Relaxed structures from a DFT study of interstitial B at the coherent twin boundary on (10-12) in Ru (P63/mmc)

They can include metastable forms and reference structures, such as a clean host or a free molecule. Learned potentials proposed many of the starting structures, and made any amorphous part.

A guest at one site (BRu264), relaxed in r2SCAN:
265
Lattice="8.1128 -6.3332 0 8.1128 6.3332 0 0 0 34.8499" pbc="T T T"
Ru 2.709 -0.549 0.447
Ru 8.113 -0.532 0.449
Ru 13.516 -0.549 0.447
Ru 5.402 -0.532 0.453
Ru 10.823 -0.532 0.453
Ru 8.113 5.795 0.453
Ru 8.113 -4.289 0.899
Ru 2.704 2.03 0.936
Ru 5.407 2.036 0.939
Ru 8.113 2.037 0.941
Ru 10.819 2.036 0.939
Ru 13.521 2.03 0.936
Ru 4.058 -2.323 2.022
Ru 6.748 -2.294 1.991
Ru 9.478 -2.294 1.991
Ru 12.167 -2.323 2.022
Ru 6.754 4.012 2.028
Ru 9.472 4.012 2.028
Ru 4.042 0.247 2.586
Ru 12.184 0.247 2.586
Ru 1.365 0.26 2.553
Ru 6.756 0.254 2.574
Ru 9.469 0.254 2.574
Ru 14.86 0.26 2.553
Ru 8.113 -3.916 3.429
Ru 5.398 -4.068 3.514
Ru 10.828 -4.068 3.514
Ru 5.406 2.236 3.523
Ru 8.113 2.214 3.517
Ru 10.82 2.236 3.523
B 8.113 -5.776 4.242
Ru 2.716 -1.431 4.184
Ru 5.405 -1.405 4.173
Ru 8.113 -1.389 4.161
Ru 10.821 -1.405 4.173
Ru 13.51 -1.431 4.184
Ru 8.113 4.825 4.175
Ru 6.759 -3.289 5.505
Ru 9.466 -3.289 5.505
Ru 4.054 0.435 5.495
Ru 6.758 0.446 5.499
Ru 9.468 0.446 5.499
Ru 12.172 0.435 5.495
Ru 4.046 3.025 5.509
Ru 6.762 3.019 5.504
Ru 9.464 3.019 5.504
Ru 12.179 3.025 5.509
Ru 1.427 0.428 5.729
Ru 14.799 0.428 5.729
Ru 2.728 -1.522 6.831
Ru 5.417 -1.465 6.792
Ru 8.113 -1.456 6.787
Ru 10.809 -1.465 6.792
Ru 13.497 -1.522 6.831
Ru 8.113 4.793 6.863
Ru 5.415 -4.225 7.458
Ru 8.113 -4.216 7.456
Ru 10.811 -4.225 7.458
Ru 5.404 2.091 7.454
Ru 8.113 2.094 7.452
Ru 10.821 2.091 7.454
Ru 1.354 0.1 8.437
Ru 4.054 0.091 8.44
Ru 6.761 0.095 8.434
Ru 9.465 0.095 8.434
Ru 12.171 0.091 8.44
Ru 14.871 0.1 8.437
Ru 4.055 -2.493 8.966
Ru 6.758 -2.494 8.96
Ru 9.467 -2.494 8.96
Ru 12.171 -2.493 8.966
Ru 6.756 3.828 8.97
Ru 9.469 3.828 8.97
Ru 8.113 -4.502 10.033
Ru 2.703 1.835 10.032
Ru 5.406 1.833 10.035
Ru 8.113 1.829 10.039
Ru 10.82 1.833 10.035
Ru 13.523 1.835 10.032
Ru 2.706 -0.764 10.533
Ru 5.409 -0.763 10.53
Ru 8.113 -0.762 10.528
Ru 10.816 -0.763 10.53
Ru 13.519 -0.764 10.533
Ru 8.113 5.566 10.54
Ru 4.058 -2.794 11.594
Ru 6.761 -2.792 11.588
Ru 9.465 -2.792 11.588
Ru 12.168 -2.794 11.594
Ru 6.76 3.542 11.591
Ru 9.466 3.542 11.591
Ru 1.351 0.939 12.121
Ru 4.056 0.942 12.12
Ru 6.761 0.941 12.12
Ru 9.465 0.941 12.12
Ru 12.17 0.942 12.12
Ru 14.874 0.939 12.121
Ru 2.704 -1.08 13.162
Ru 5.408 -1.08 13.161
Ru 8.113 -1.084 13.165
Ru 10.817 -1.08 13.161
Ru 13.522 -1.08 13.162
Ru 8.113 5.25 13.165
Ru 5.409 -3.677 13.686
Ru 8.113 -3.675 13.683
Ru 10.816 -3.677 13.686
Ru 5.408 2.656 13.687
Ru 8.113 2.656 13.687
Ru 10.818 2.656 13.687
Ru 1.352 0.627 14.744
Ru 4.057 0.627 14.745
Ru 6.761 0.629 14.743
Ru 9.465 0.629 14.743
Ru 12.169 0.627 14.745
Ru 14.874 0.627 14.744
Ru 4.057 -1.967 15.267
Ru 6.761 -1.967 15.266
Ru 9.465 -1.967 15.266
Ru 12.169 -1.967 15.267
Ru 6.76 4.365 15.268
Ru 9.465 4.365 15.268
Ru 5.409 -3.987 16.307
Ru 8.113 -3.988 16.308
Ru 10.817 -3.987 16.307
Ru 5.409 2.346 16.308
Ru 8.113 2.346 16.309
Ru 10.817 2.346 16.308
Ru 2.704 -0.249 16.829
Ru 5.408 -0.248 16.829
Ru 8.113 -0.248 16.829
Ru 10.817 -0.248 16.829
Ru 13.522 -0.249 16.829
Ru 8.113 6.084 16.829
Ru 4.057 -2.277 17.888
Ru 6.761 -2.277 17.887
Ru 9.465 -2.277 17.887
Ru 12.169 -2.277 17.888
Ru 6.761 4.056 17.888
Ru 9.465 4.056 17.888
Ru 6.761 -4.873 18.411
Ru 9.465 -4.873 18.411
Ru 4.057 1.46 18.411
Ru 6.76 1.46 18.411
Ru 9.465 1.46 18.411
Ru 12.169 1.46 18.411
Ru 2.704 -0.561 19.453
Ru 5.408 -0.561 19.452
Ru 8.113 -0.561 19.452
Ru 10.817 -0.561 19.452
Ru 13.521 -0.561 19.453
Ru 8.113 5.772 19.453
Ru 5.409 -3.162 19.984
Ru 8.113 -3.162 19.984
Ru 10.817 -3.162 19.984
Ru 5.408 3.171 19.984
Ru 8.113 3.171 19.984
Ru 10.817 3.171 19.984
Ru 6.761 -5.19 21.04
Ru 9.465 -5.19 21.04
Ru 4.056 1.143 21.041
Ru 6.761 1.143 21.041
Ru 9.465 1.143 21.041
Ru 12.169 1.143 21.041
Ru 4.056 -1.457 21.537
Ru 6.761 -1.457 21.536
Ru 9.465 -1.457 21.536
Ru 12.169 -1.457 21.537
Ru 6.761 4.876 21.537
Ru 9.465 4.876 21.537
Ru 5.408 -3.453 22.617
Ru 8.113 -3.453 22.616
Ru 10.817 -3.453 22.617
Ru 5.409 2.88 22.617
Ru 8.113 2.88 22.617
Ru 10.817 2.88 22.617
Ru 8.113 -6.044 23.126
Ru 2.704 0.289 23.127
Ru 5.408 0.289 23.126
Ru 8.113 0.289 23.127
Ru 10.817 0.289 23.126
Ru 13.521 0.289 23.127
Ru 4.057 -1.711 24.115
Ru 6.761 -1.711 24.115
Ru 9.465 -1.711 24.115
Ru 12.169 -1.711 24.115
Ru 6.761 4.623 24.115
Ru 9.465 4.623 24.115
Ru 6.761 -4.501 24.764
Ru 9.465 -4.501 24.764
Ru 4.057 1.832 24.764
Ru 6.761 1.831 24.765
Ru 9.465 1.831 24.765
Ru 12.169 1.832 24.764
Ru 5.409 -2.657 26.04
Ru 8.113 -2.658 26.04
Ru 10.817 -2.657 26.04
Ru 5.409 3.676 26.04
Ru 8.113 3.676 26.04
Ru 10.817 3.676 26.04
Ru 2.704 -0.071 26.069
Ru 5.408 -0.071 26.071
Ru 8.113 -0.071 26.069
Ru 10.817 -0.071 26.071
Ru 13.522 -0.071 26.069
Ru 8.113 6.263 26.071
Ru 6.76 -4.525 27.374
Ru 9.465 -4.525 27.374
Ru 4.056 1.809 27.375
Ru 6.761 1.809 27.375
Ru 9.465 1.809 27.375
Ru 12.17 1.809 27.375
Ru 4.057 -1.843 28.01
Ru 6.761 -1.842 28.011
Ru 9.464 -1.842 28.011
Ru 12.169 -1.843 28.01
Ru 6.761 4.49 28.01
Ru 9.465 4.49 28.01
Ru 8.113 -6.18 28.95
Ru 2.704 0.153 28.952
Ru 5.408 0.153 28.952
Ru 8.113 0.155 28.955
Ru 10.818 0.153 28.952
Ru 13.522 0.153 28.952
Ru 5.409 -3.607 29.511
Ru 8.113 -3.606 29.511
Ru 10.817 -3.607 29.511
Ru 5.409 2.726 29.512
Ru 8.113 2.725 29.51
Ru 10.817 2.726 29.512
Ru 4.056 -1.625 30.587
Ru 6.76 -1.625 30.587
Ru 9.466 -1.625 30.587
Ru 12.17 -1.625 30.587
Ru 6.761 4.706 30.587
Ru 9.464 4.706 30.587
Ru 1.352 0.95 31.065
Ru 4.056 0.951 31.066
Ru 6.76 0.952 31.068
Ru 9.465 0.952 31.068
Ru 12.17 0.951 31.066
Ru 14.873 0.95 31.065
Ru 5.407 -3.372 32.133
Ru 8.113 -3.374 32.13
Ru 10.819 -3.372 32.133
Ru 5.41 2.958 32.133
Ru 8.113 2.959 32.135
Ru 10.816 2.958 32.133
Ru 2.705 -0.793 32.67
Ru 5.407 -0.79 32.667
Ru 8.113 -0.791 32.667
Ru 10.818 -0.79 32.667
Ru 13.52 -0.793 32.67
Ru 8.113 5.541 32.668
Ru 6.756 -5.133 33.691
Ru 9.47 -5.133 33.691
Ru 4.057 1.205 33.7
Ru 6.76 1.205 33.702
Ru 9.465 1.205 33.702
Ru 12.169 1.205 33.7
Ru 4.054 -2.546 34.24
Ru 6.758 -2.545 34.229
Ru 9.468 -2.545 34.229
Ru 12.171 -2.546 34.24
Ru 6.76 3.788 34.247
Ru 9.466 3.788 34.247

A guest at one site (BRu264), relaxed in r2SCAN:
265
Lattice="8.1128 -6.3332 0 8.1128 6.3332 0 0 0 34.8499" pbc="T T T"
Ru 2.716 -0.411 0.444
Ru 5.414 -0.395 0.447
Ru 8.115 -0.389 0.449
Ru 10.816 -0.389 0.449
Ru 13.516 -0.395 0.447
Ru 8.101 5.922 0.444
Ru 8.021 -4.144 0.892
Ru 10.909 -4.144 0.892
Ru 5.406 -4.14 0.97
Ru 5.411 2.193 0.97
Ru 8.114 2.188 0.97
Ru 10.816 2.188 0.97
Ru 4.058 -2.14 2.014
Ru 6.736 -2.114 2.014
Ru 12.194 -2.114 2.014
Ru 9.465 -2.007 1.979
Ru 6.76 4.193 2.014
Ru 9.465 4.163 2.006
B 9.465 -3.998 2.301
Ru 1.352 0.339 2.586
Ru 4.081 0.44 2.558
Ru 14.849 0.44 2.558
Ru 6.759 0.465 2.559
Ru 9.465 0.497 2.569
Ru 12.171 0.465 2.559
Ru 5.409 -3.859 3.629
Ru 5.408 2.474 3.629
Ru 8.114 2.478 3.621
Ru 10.816 2.478 3.621
Ru 8.019 -3.858 3.709
Ru 10.911 -3.858 3.709
Ru 2.703 -1.275 4.118
Ru 5.406 -1.269 4.121
Ru 8.105 -1.252 4.12
Ru 10.825 -1.252 4.12
Ru 13.524 -1.269 4.121
Ru 8.114 5.058 4.118
Ru 1.352 0.71 5.226
Ru 4.061 0.722 5.195
Ru 6.759 0.721 5.199
Ru 9.465 0.727 5.196
Ru 12.171 0.721 5.199
Ru 14.869 0.722 5.195
Ru 4.058 -3.034 5.736
Ru 6.76 3.299 5.736
Ru 9.465 3.304 5.735
Ru 6.741 -3.013 5.779
Ru 9.465 -3.027 5.763
Ru 12.189 -3.013 5.779
Ru 2.709 -1.035 6.703
Ru 5.405 -1.03 6.706
Ru 8.114 -1.027 6.699
Ru 10.817 -1.027 6.699
Ru 13.525 -1.03 6.706
Ru 8.108 5.298 6.703
Ru 5.412 1.691 7.347
Ru 8.114 1.695 7.341
Ru 10.816 1.695 7.341
Ru 13.518 1.691 7.347
Ru 8.116 -4.64 7.352
Ru 2.701 1.693 7.352
Ru 6.76 -2.75 8.649
Ru 12.17 -2.75 8.649
Ru 4.056 -2.747 8.656
Ru 9.465 -2.749 8.657
Ru 1.352 -0.162 8.653
Ru 4.057 -0.159 8.654
Ru 6.764 -0.159 8.654
Ru 9.465 -0.157 8.653
Ru 12.166 -0.159 8.654
Ru 14.873 -0.159 8.654
Ru 6.762 3.586 8.656
Ru 9.465 3.584 8.651
Ru 8.113 -4.64 9.963
Ru 2.704 1.694 9.963
Ru 5.409 1.692 9.963
Ru 8.113 1.692 9.96
Ru 10.817 1.692 9.96
Ru 13.522 1.692 9.963
Ru 2.704 -1.039 10.602
Ru 5.409 -1.039 10.601
Ru 8.113 -1.038 10.601
Ru 10.817 -1.038 10.601
Ru 13.521 -1.039 10.601
Ru 8.113 5.295 10.602
Ru 4.057 -3.034 11.568
Ru 6.761 -3.035 11.572
Ru 9.465 -3.035 11.571
Ru 12.169 -3.035 11.572
Ru 6.761 3.299 11.568
Ru 9.465 3.298 11.569
Ru 1.352 0.718 12.1
Ru 4.057 0.718 12.099
Ru 6.761 0.718 12.1
Ru 9.465 0.718 12.099
Ru 12.169 0.718 12.1
Ru 14.873 0.718 12.099
Ru 2.705 -1.272 13.177
Ru 5.409 -1.272 13.177
Ru 8.113 -1.272 13.178
Ru 10.817 -1.272 13.178
Ru 13.522 -1.272 13.177
Ru 8.113 5.061 13.177
Ru 5.409 -3.862 13.671
Ru 8.113 -3.862 13.672
Ru 10.817 -3.862 13.672
Ru 5.409 2.472 13.671
Ru 8.113 2.472 13.671
Ru 10.817 2.472 13.671
Ru 1.352 0.454 14.727
Ru 4.056 0.453 14.728
Ru 6.761 0.454 14.727
Ru 9.465 0.454 14.727
Ru 12.169 0.454 14.727
Ru 14.874 0.453 14.728
Ru 4.056 -2.139 15.267
Ru 6.761 -2.14 15.268
Ru 9.465 -2.139 15.268
Ru 12.169 -2.14 15.268
Ru 6.761 4.194 15.267
Ru 9.465 4.194 15.268
Ru 5.408 -4.147 16.304
Ru 8.113 -4.148 16.304
Ru 10.817 -4.148 16.304
Ru 5.409 2.186 16.304
Ru 8.113 2.186 16.304
Ru 10.817 2.186 16.304
Ru 2.704 -0.398 16.822
Ru 5.409 -0.398 16.822
Ru 8.113 -0.398 16.822
Ru 10.817 -0.398 16.822
Ru 13.522 -0.398 16.822
Ru 8.113 5.935 16.822
Ru 4.057 -2.418 17.888
Ru 6.761 -2.418 17.888
Ru 9.465 -2.418 17.888
Ru 12.169 -2.418 17.888
Ru 6.761 3.915 17.888
Ru 9.465 3.915 17.887
Ru 6.761 -5.002 18.406
Ru 9.465 -5.002 18.406
Ru 4.057 1.331 18.406
Ru 6.761 1.332 18.406
Ru 9.465 1.331 18.406
Ru 12.169 1.332 18.406
Ru 2.704 -0.677 19.442
Ru 5.409 -0.677 19.442
Ru 8.113 -0.677 19.442
Ru 10.817 -0.677 19.442
Ru 13.521 -0.677 19.442
Ru 8.113 5.657 19.442
Ru 5.409 -3.27 19.982
Ru 8.113 -3.27 19.982
Ru 10.817 -3.27 19.982
Ru 5.409 3.064 19.982
Ru 8.113 3.063 19.982
Ru 10.817 3.063 19.982
Ru 1.352 1.045 21.039
Ru 4.057 1.045 21.039
Ru 6.761 1.045 21.039
Ru 9.465 1.045 21.039
Ru 12.169 1.045 21.039
Ru 14.874 1.045 21.039
Ru 4.057 -1.544 21.532
Ru 6.761 -1.544 21.532
Ru 9.465 -1.544 21.532
Ru 12.169 -1.544 21.532
Ru 6.761 4.789 21.532
Ru 9.465 4.789 21.532
Ru 5.409 -3.534 22.61
Ru 8.113 -3.534 22.61
Ru 10.817 -3.534 22.61
Ru 5.409 2.799 22.61
Ru 8.113 2.8 22.61
Ru 10.817 2.8 22.61
Ru 8.113 -6.115 23.141
Ru 2.705 0.219 23.141
Ru 5.409 0.219 23.141
Ru 8.113 0.219 23.141
Ru 10.817 0.219 23.141
Ru 13.521 0.219 23.141
Ru 4.057 -1.778 24.108
Ru 6.761 -1.778 24.108
Ru 9.465 -1.778 24.108
Ru 12.169 -1.778 24.108
Ru 6.761 4.555 24.108
Ru 9.465 4.555 24.108
Ru 6.761 -4.508 24.747
Ru 9.465 -4.509 24.748
Ru 4.056 1.825 24.747
Ru 6.761 1.824 24.749
Ru 9.465 1.825 24.749
Ru 12.169 1.824 24.749
Ru 5.409 -2.656 26.055
Ru 8.114 -2.656 26.055
Ru 10.816 -2.656 26.055
Ru 2.704 -0.067 26.057
Ru 5.409 -0.067 26.056
Ru 8.113 -0.067 26.057
Ru 10.817 -0.067 26.057
Ru 13.521 -0.067 26.056
Ru 5.409 3.677 26.055
Ru 8.113 3.677 26.055
Ru 10.818 3.677 26.055
Ru 8.113 6.266 26.057
Ru 6.761 -4.507 27.364
Ru 9.465 -4.508 27.362
Ru 4.056 1.826 27.364
Ru 6.761 1.826 27.363
Ru 9.465 1.828 27.366
Ru 12.169 1.826 27.363
Ru 4.057 -1.778 28.002
Ru 6.762 -1.778 28.002
Ru 9.465 -1.775 28.004
Ru 12.168 -1.778 28.002
Ru 6.76 4.555 28.002
Ru 9.465 4.553 28.003
Ru 8.115 -6.115 28.968
Ru 2.703 0.218 28.968
Ru 5.41 0.219 28.97
Ru 8.112 0.221 28.972
Ru 10.818 0.221 28.972
Ru 13.52 0.219 28.97
Ru 5.408 -3.532 29.5
Ru 8.113 -3.532 29.501
Ru 10.817 -3.532 29.501
Ru 5.409 2.802 29.5
Ru 8.113 2.8 29.501
Ru 10.818 2.8 29.501
Ru 4.055 -1.543 30.576
Ru 6.76 -1.54 30.58
Ru 9.465 -1.541 30.582
Ru 12.17 -1.54 30.58
Ru 6.762 4.79 30.576
Ru 9.465 4.791 30.582
Ru 1.352 1.049 31.07
Ru 4.057 1.048 31.068
Ru 6.761 1.048 31.072
Ru 9.465 1.047 31.075
Ru 12.169 1.048 31.072
Ru 14.873 1.048 31.068
Ru 5.407 -3.265 32.129
Ru 8.111 -3.268 32.124
Ru 10.819 -3.268 32.124
Ru 5.411 3.068 32.129
Ru 8.115 3.067 32.133
Ru 10.815 3.067 32.133
Ru 2.706 -0.675 32.672
Ru 5.41 -0.673 32.667
Ru 8.11 -0.672 32.671
Ru 10.82 -0.672 32.671
Ru 13.52 -0.673 32.667
Ru 8.111 5.658 32.672
Ru 6.743 -5.013 33.678
Ru 9.465 -5 33.693
Ru 4.075 1.32 33.678
Ru 6.76 1.339 33.706
Ru 9.465 1.336 33.707
Ru 12.171 1.339 33.706
Ru 4.058 -2.413 34.231
Ru 6.756 -2.415 34.232
Ru 9.465 -2.4 34.203
Ru 12.174 -2.415 34.232
Ru 6.759 3.92 34.231
Ru 9.465 3.918 34.236
